Relaxed structures from a DFT study of these cases:
- 1-hexyne adsorbed on bare W(110)
- the reaction BuCCH → C6H9* + H* (by C-H scission; BuCCH = 1-hexyne) on bare W(110)

They can include metastable forms and reference structures, such as a clean host or a free molecule. Learned potentials proposed many of the starting structures, and made any amorphous part.

A slab (C6H10W64), relaxed in r2SCAN+rVV10 with the first 32 atoms held:
80
Lattice="10.9511 0 0 -3.6504 10.3248 0 0 0 27.5" pbc="T T F"
W 0.913 1.291 6
W 3.65 1.291 6
W 6.388 1.291 6
W 9.126 1.291 6
W 0 3.872 6
W 2.738 3.872 6
W 5.476 3.872 6
W 8.213 3.872 6
W -0.913 6.453 6
W 1.825 6.453 6
W 4.563 6.453 6
W 7.301 6.453 6
W -1.825 9.034 6
W 0.913 9.034 6
W 3.65 9.034 6
W 6.388 9.034 6
W 0 0 8.235
W 2.738 0 8.235
W 5.476 0 8.235
W 8.213 0 8.235
W -0.913 2.581 8.235
W 1.825 2.581 8.235
W 4.563 2.581 8.235
W 7.301 2.581 8.235
W -1.825 5.162 8.235
W 0.913 5.162 8.235
W 3.65 5.162 8.235
W 6.388 5.162 8.235
W -2.738 7.744 8.235
W 0 7.744 8.235
W 2.738 7.744 8.235
W 5.476 7.744 8.235
W 0.913 1.29 10.483
W 3.651 1.289 10.48
W 6.388 1.291 10.473
W 9.124 1.292 10.481
W -0.002 3.872 10.481
W 2.728 3.861 10.463
W 5.465 3.874 10.487
W 8.212 3.872 10.472
W 1.831 6.446 10.489
W -0.912 6.452 10.473
W 4.563 6.453 10.498
W 7.296 6.459 10.485
W -1.823 9.034 10.479
W 0.915 9.033 10.471
W 3.66 9.03 10.487
W 6.397 9.047 10.459
W 2.735 0.002 12.642
W 5.479 -0.001 12.628
W 8.203 0.011 12.639
W -0.909 2.578 12.644
W 1.838 2.6 12.631
W 4.572 2.573 12.638
W 7.295 2.586 12.635
W 0.899 5.167 12.639
W 9.121 5.164 12.635
W -2.723 7.738 12.635
W 0.002 7.74 12.629
W 7.29 10.307 12.628
W 3.632 5.144 12.709
W 6.4 5.153 12.678
W 2.728 7.745 12.687
W 5.497 7.768 12.695
C 5.141 6.036 14.171
C 3.999 6.899 14.207
H 5.559 5.736 15.14
H 2.378 7.701 15.384
C 3.424 7.39 15.531
H 4.122 9.419 15.462
H 6.188 7.998 15.58
H 3.384 6.537 16.221
C 4.186 8.564 16.152
H 9.947 0.039 16.309
C 5.649 8.309 16.485
C 6.328 9.552 17.041
H 3.654 8.869 17.06
H 5.729 7.477 17.195
H 7.375 9.361 17.281
H 5.831 9.904 17.949

A slab (C6H10W64), relaxed in r2SCAN+rVV10 with the first 32 atoms held:
80
Lattice="10.9511 0 0 -3.6504 10.3248 0 0 0 27.5" pbc="T T F"
W 0.913 1.291 6
W 3.65 1.291 6
W 6.388 1.291 6
W 9.126 1.291 6
W 0 3.872 6
W 2.738 3.872 6
W 5.476 3.872 6
W 8.213 3.872 6
W -0.913 6.453 6
W 1.825 6.453 6
W 4.563 6.453 6
W 7.301 6.453 6
W -1.825 9.034 6
W 0.913 9.034 6
W 3.65 9.034 6
W 6.388 9.034 6
W 0 0 8.235
W 2.738 0 8.235
W 5.476 0 8.235
W 8.213 0 8.235
W -0.913 2.581 8.235
W 1.825 2.581 8.235
W 4.563 2.581 8.235
W 7.301 2.581 8.235
W -1.825 5.162 8.235
W 0.913 5.162 8.235
W 3.65 5.162 8.235
W 6.388 5.162 8.235
W -2.738 7.744 8.235
W 0 7.744 8.235
W 2.738 7.744 8.235
W 5.476 7.744 8.235
W 0.918 1.283 10.485
W 3.651 1.292 10.496
W 6.382 1.299 10.487
W 9.127 1.289 10.474
W 0.001 3.872 10.469
W 2.746 3.869 10.49
W 5.482 3.883 10.466
W 8.214 3.872 10.478
W -0.911 6.451 10.477
W 1.826 6.453 10.474
W 4.562 6.455 10.483
W 7.301 6.452 10.483
W -1.836 9.021 10.458
W 0.906 9.036 10.483
W 3.649 9.036 10.473
W 6.387 9.036 10.481
W 8.205 0.003 12.63
W -0.913 2.588 12.621
W 7.311 2.575 12.641
W 6.373 5.141 12.634
W 0.917 5.168 12.629
W 3.642 5.175 12.643
W 9.123 5.164 12.643
W 0.008 7.735 12.636
W 5.479 7.737 12.643
W -2.723 7.751 12.62
W 2.734 7.751 12.636
W 10.943 0.014 12.659
W 1.819 2.595 12.684
W 4.577 2.603 12.712
W -0.916 10.299 12.679
W 1.839 10.319 12.683
C 4.221 0.873 14.179
C 3.031 1.672 14.193
H -3.039 10.305 14.801
H 4.626 0.577 15.154
H 1.572 2.799 15.333
C 2.38 2.07 15.511
C 0.468 0.367 15.842
H -0.257 1.184 15.781
H 3.134 2.61 16.096
H 2.544 0.071 16.327
C 1.816 0.892 16.317
H 6.269 9.2 16.295
H -3.029 8.691 16.648
C 7.234 9.54 16.673
H 1.7 1.216 17.357
H 7.106 9.842 17.716

A slab (C6H10W64), relaxed in r2SCAN+rVV10 with the first 32 atoms held:
80
Lattice="10.9511 0 0 -3.6504 10.3248 0 0 0 27.5" pbc="T T F"
W 0.913 1.291 6
W 3.65 1.291 6
W 6.388 1.291 6
W 9.126 1.291 6
W 0 3.872 6
W 2.738 3.872 6
W 5.476 3.872 6
W 8.213 3.872 6
W -0.913 6.453 6
W 1.825 6.453 6
W 4.563 6.453 6
W 7.301 6.453 6
W -1.825 9.034 6
W 0.913 9.034 6
W 3.65 9.034 6
W 6.388 9.034 6
W 0 0 8.235
W 2.738 0 8.235
W 5.476 0 8.235
W 8.213 0 8.235
W -0.913 2.581 8.235
W 1.825 2.581 8.235
W 4.563 2.581 8.235
W 7.301 2.581 8.235
W -1.825 5.162 8.235
W 0.913 5.162 8.235
W 3.65 5.162 8.235
W 6.388 5.162 8.235
W -2.738 7.744 8.235
W 0 7.744 8.235
W 2.738 7.744 8.235
W 5.476 7.744 8.235
W 0.913 1.291 10.483
W 3.652 1.289 10.481
W 6.388 1.29 10.473
W 9.125 1.292 10.478
W -0.001 3.871 10.479
W 2.729 3.86 10.463
W 5.466 3.875 10.488
W 8.211 3.873 10.47
W 1.831 6.446 10.489
W -0.912 6.453 10.474
W 4.564 6.452 10.498
W 7.294 6.46 10.486
W -1.823 9.033 10.482
W 0.914 9.033 10.474
W 3.658 9.032 10.486
W 6.397 9.048 10.459
W 2.733 0.002 12.646
W 8.203 0.011 12.637
W -0.91 2.581 12.641
W 1.838 2.601 12.632
W 4.568 2.568 12.636
W 7.298 2.574 12.625
W -1.82 5.167 12.626
W 0.901 5.169 12.64
W -2.724 7.741 12.636
W 0.006 7.742 12.638
W 1.828 10.317 12.636
W 7.288 10.309 12.628
W 3.633 5.138 12.704
W 6.399 5.152 12.69
W 2.725 7.751 12.687
W 5.491 7.774 12.691
C 5.151 6.053 14.173
C 3.984 6.873 14.191
H 6.708 4.889 15.097
H 3.589 7.16 15.173
C 5.906 5.6 15.403
H 7.066 7.399 15.446
H 5.242 5.002 16.038
C 6.565 6.741 16.171
H 8.315 5.619 16.682
H 5.795 7.354 16.654
H -2.109 8.02 17.131
C 7.586 6.259 17.192
H 7.093 5.63 17.941
C 8.308 7.416 17.869
H 7.604 8.071 18.387
H -1.916 7.06 18.6

A slab (C6H10W64), relaxed in r2SCAN+rVV10 with the first 32 atoms held:
80
Lattice="10.9511 0 0 -3.6504 10.3248 0 0 0 27.5" pbc="T T F"
W 0.913 1.291 6
W 3.65 1.291 6
W 6.388 1.291 6
W 9.126 1.291 6
W 0 3.872 6
W 2.738 3.872 6
W 5.476 3.872 6
W 8.213 3.872 6
W -0.913 6.453 6
W 1.825 6.453 6
W 4.563 6.453 6
W 7.301 6.453 6
W -1.825 9.034 6
W 0.913 9.034 6
W 3.65 9.034 6
W 6.388 9.034 6
W 0 0 8.235
W 2.738 0 8.235
W 5.476 0 8.235
W 8.213 0 8.235
W -0.913 2.581 8.235
W 1.825 2.581 8.235
W 4.563 2.581 8.235
W 7.301 2.581 8.235
W -1.825 5.162 8.235
W 0.913 5.162 8.235
W 3.65 5.162 8.235
W 6.388 5.162 8.235
W -2.738 7.744 8.235
W 0 7.744 8.235
W 2.738 7.744 8.235
W 5.476 7.744 8.235
W 0.913 1.291 10.483
W 3.651 1.288 10.483
W 6.387 1.29 10.474
W 9.124 1.292 10.477
W 0 3.872 10.479
W 2.731 3.861 10.466
W 5.467 3.875 10.49
W 8.212 3.872 10.469
W 1.831 6.445 10.487
W -0.914 6.455 10.474
W 4.563 6.452 10.496
W 7.295 6.46 10.486
W -1.824 9.032 10.482
W 0.914 9.033 10.473
W 3.657 9.032 10.484
W 6.398 9.047 10.458
W 2.735 0.006 12.643
W 8.204 0.009 12.636
W -0.909 2.579 12.643
W 1.839 2.601 12.633
W 4.571 2.569 12.642
W 7.296 2.576 12.628
W 0.902 5.169 12.64
W 9.126 5.156 12.621
W 0.008 7.741 12.631
W 1.829 10.317 12.636
W 7.286 10.316 12.621
W 3.637 5.14 12.712
W 6.394 5.15 12.684
W -2.73 7.73 12.658
W 2.724 7.749 12.683
W 5.481 7.768 12.681
C 5.18 6.069 14.192
C 3.992 6.869 14.179
H 7.61 7.739 14.82
H 3.585 7.165 15.153
H 6.64 4.94 15.331
C 5.828 5.665 15.511
H 8.465 6.55 15.824
C 7.736 7.365 15.867
H 5.074 5.117 16.088
C 6.383 6.839 16.328
H 5.655 7.659 16.331
H -1.729 8.867 16.331
C -2.698 8.524 16.698
H 7.562 9.37 16.656
H 6.487 6.512 17.368
H -2.585 8.231 17.744

A slab (C6H10W64), relaxed in r2SCAN+rVV10 with the first 32 atoms held:
80
Lattice="10.9511 0 0 -3.6504 10.3248 0 0 0 27.5" pbc="T T F"
W 0.913 1.291 6
W 3.65 1.291 6
W 6.388 1.291 6
W 9.126 1.291 6
W 0 3.872 6
W 2.738 3.872 6
W 5.476 3.872 6
W 8.213 3.872 6
W -0.913 6.453 6
W 1.825 6.453 6
W 4.563 6.453 6
W 7.301 6.453 6
W -1.825 9.034 6
W 0.913 9.034 6
W 3.65 9.034 6
W 6.388 9.034 6
W 0 0 8.235
W 2.738 0 8.235
W 5.476 0 8.235
W 8.213 0 8.235
W -0.913 2.581 8.235
W 1.825 2.581 8.235
W 4.563 2.581 8.235
W 7.301 2.581 8.235
W -1.825 5.162 8.235
W 0.913 5.162 8.235
W 3.65 5.162 8.235
W 6.388 5.162 8.235
W -2.738 7.744 8.235
W 0 7.744 8.235
W 2.738 7.744 8.235
W 5.476 7.744 8.235
W 0.911 1.291 10.469
W 3.65 1.29 10.479
W 6.382 1.279 10.466
W 9.117 1.294 10.489
W -0.006 3.879 10.485
W 2.736 3.873 10.475
W 5.482 3.863 10.487
W 8.214 3.87 10.496
W -0.902 6.466 10.458
W 1.826 6.451 10.482
W 4.564 6.451 10.473
W 7.308 6.451 10.484
W -1.826 9.036 10.478
W 0.913 9.035 10.483
W 3.651 9.032 10.483
W 6.387 9.034 10.474
W 5.49 0.021 12.634
W 1.826 2.575 12.62
W 4.552 2.588 12.64
W 3.658 5.16 12.63
W -0.013 7.735 12.621
W 2.735 7.75 12.644
W 5.48 7.736 12.636
W 8.205 7.753 12.636
W -0.91 10.323 12.643
W 4.571 10.312 12.642
W 7.295 10.32 12.628
W -0.908 2.569 12.684
W 7.287 2.559 12.712
W 0.92 5.149 12.66
W -1.82 5.189 12.68
W 6.374 5.168 12.682
C 8.83 3.487 14.192
C 7.642 4.289 14.178
H 0.324 5.156 14.805
H 7.235 4.587 15.153
H -0.654 2.362 15.323
C 9.484 3.087 15.508
H 1.173 3.963 15.815
C 0.449 4.782 15.853
H 8.735 2.541 16.093
C -0.908 4.266 16.315
H -1.631 5.09 16.309
H 1.939 6.282 16.312
H 0.28 6.788 16.637
C 0.97 5.942 16.681
H -0.806 3.948 17.359
H 1.084 5.65 17.728

A slab (C6H10W64), relaxed in r2SCAN+rVV10 with the first 32 atoms held:
80
Lattice="10.9511 0 0 -3.6504 10.3248 0 0 0 27.5" pbc="T T F"
W 0.913 1.291 6
W 3.65 1.291 6
W 6.388 1.291 6
W 9.126 1.291 6
W 0 3.872 6
W 2.738 3.872 6
W 5.476 3.872 6
W 8.213 3.872 6
W -0.913 6.453 6
W 1.825 6.453 6
W 4.563 6.453 6
W 7.301 6.453 6
W -1.825 9.034 6
W 0.913 9.034 6
W 3.65 9.034 6
W 6.388 9.034 6
W 0 0 8.235
W 2.738 0 8.235
W 5.476 0 8.235
W 8.213 0 8.235
W -0.913 2.581 8.235
W 1.825 2.581 8.235
W 4.563 2.581 8.235
W 7.301 2.581 8.235
W -1.825 5.162 8.235
W 0.913 5.162 8.235
W 3.65 5.162 8.235
W 6.388 5.162 8.235
W -2.738 7.744 8.235
W 0 7.744 8.235
W 2.738 7.744 8.235
W 5.476 7.744 8.235
W 0.919 1.283 10.488
W 3.654 1.289 10.484
W 6.384 1.298 10.49
W 9.128 1.287 10.478
W 0.004 3.868 10.471
W 2.745 3.867 10.491
W 5.482 3.887 10.458
W 8.214 3.872 10.479
W -0.91 6.449 10.476
W 1.827 6.452 10.474
W 4.562 6.456 10.483
W 7.3 6.452 10.483
W -1.837 9.018 10.451
W 0.91 9.031 10.484
W 3.649 9.035 10.48
W 6.385 9.036 10.484
W -0.899 2.579 12.648
W 7.296 2.593 12.636
W 6.379 5.15 12.633
W 0.916 5.158 12.632
W 3.639 5.189 12.645
W 9.118 5.167 12.637
W -2.725 7.739 12.623
W 0.015 7.729 12.624
W 2.75 7.742 12.648
W 5.492 7.742 12.649
W 1.805 2.595 12.689
W 4.573 2.607 12.683
W -3.643 10.314 12.659
W -0.917 10.301 12.652
W 1.867 10.288 12.737
W 4.576 10.318 12.668
H 8.576 1.671 13.737
C 4.222 0.874 13.967
C 3.072 1.653 14.2
H 0.616 0.038 14.831
H 1.713 2.719 15.502
C 2.514 1.969 15.582
C 0.589 0.288 15.919
H -0.118 1.118 16.019
H 3.319 2.444 16.152
H -0.958 10.231 16.195
C 1.987 0.735 16.326
H 6.406 9.093 16.34
H -2.876 8.536 16.481
C 7.407 9.382 16.662
H 1.967 0.961 17.397
H 7.381 9.565 17.74

A slab (C6H10W64), relaxed in r2SCAN+rVV10 with the first 32 atoms held:
80
Lattice="10.9511 0 0 -3.6504 10.3248 0 0 0 27.5" pbc="T T F"
W 0.913 1.291 6
W 3.65 1.291 6
W 6.388 1.291 6
W 9.126 1.291 6
W 0 3.872 6
W 2.738 3.872 6
W 5.476 3.872 6
W 8.213 3.872 6
W -0.913 6.453 6
W 1.825 6.453 6
W 4.563 6.453 6
W 7.301 6.453 6
W -1.825 9.034 6
W 0.913 9.034 6
W 3.65 9.034 6
W 6.388 9.034 6
W 0 0 8.235
W 2.738 0 8.235
W 5.476 0 8.235
W 8.213 0 8.235
W -0.913 2.581 8.235
W 1.825 2.581 8.235
W 4.563 2.581 8.235
W 7.301 2.581 8.235
W -1.825 5.162 8.235
W 0.913 5.162 8.235
W 3.65 5.162 8.235
W 6.388 5.162 8.235
W -2.738 7.744 8.235
W 0 7.744 8.235
W 2.738 7.744 8.235
W 5.476 7.744 8.235
W 0.912 1.292 10.47
W 3.649 1.291 10.478
W 6.381 1.279 10.463
W 9.117 1.293 10.488
W -0.006 3.879 10.486
W 2.737 3.872 10.473
W 5.482 3.864 10.486
W 8.214 3.871 10.496
W -0.904 6.465 10.459
W 1.826 6.452 10.481
W 4.564 6.45 10.473
W 7.309 6.451 10.485
W -1.826 9.036 10.478
W 0.912 9.034 10.482
W 3.651 9.032 10.482
W 6.388 9.034 10.474
W 5.489 0.021 12.631
W 1.827 2.58 12.628
W 4.553 2.589 12.635
W 0.922 5.157 12.645
W 3.66 5.161 12.628
W -0.015 7.732 12.624
W 2.734 7.749 12.643
W 5.48 7.737 12.635
W 8.204 7.751 12.636
W -0.909 10.321 12.64
W 4.571 10.312 12.638
W 7.296 10.319 12.627
W -0.908 2.569 12.683
W 7.285 2.558 12.704
W -1.815 5.186 12.691
W 6.377 5.169 12.684
C 8.817 3.467 14.191
C 7.639 4.282 14.18
H 0.478 4.961 15.001
H 7.227 4.565 15.157
H -0.742 2.241 15.306
H 1.389 2.666 15.495
C 9.429 2.995 15.504
H 8.644 2.449 16.04
H 2.528 3.899 16.017
C 0.468 4.569 16.04
C 1.531 3.496 16.2
C -0.948 4.113 16.384
H -1.627 4.972 16.358
H 0.719 5.436 16.658
H 1.511 3.071 17.207
H -0.939 3.754 17.419
